Relaxed structures from a DFT study of gaseous AlMeBr; name: bromo(methyl)aluminium

They can include metastable forms and fragments. An ion may have rearranged or come apart. Learned potentials proposed many of the starting structures.

The neutral form of AlMeBr (1 Al, 1 Br, 1 C and 3 H atoms, doublet), relaxed in ωB97X-D3(BJ):
6
pbc="F F F"
Al 0.66 0.068 1.212
C -0.108 0.451 -0.552
H -1.191 0.294 -0.507
H 0.3 -0.262 -1.277
H 0.089 1.465 -0.904
Br 0.25 -2.017 2.028

The cation of AlMeBr (1 Al, 1 Br, 1 C and 3 H atoms, charge +1, singlet), relaxed in ωB97X-D3(BJ):
6
pbc="F F F"
Al 0.196 -0.662 0.848
C -0.147 0.489 -0.627
H -1.226 0.612 -0.754
H 0.277 0.057 -1.537
H 0.309 1.466 -0.444
Br 0.59 -1.962 2.514

The anion of AlMeBr (1 Al, 1 Br, 1 C and 3 H atoms, charge -1, singlet), relaxed in ωB97X-D3(BJ):
6
pbc="F F F"
Al 1.065 0.016 1.165
C -0.054 0.464 -0.472
H -1.115 0.555 -0.195
H 0.011 -0.344 -1.214
H 0.258 1.401 -0.952
Br -0.165 -2.092 1.669
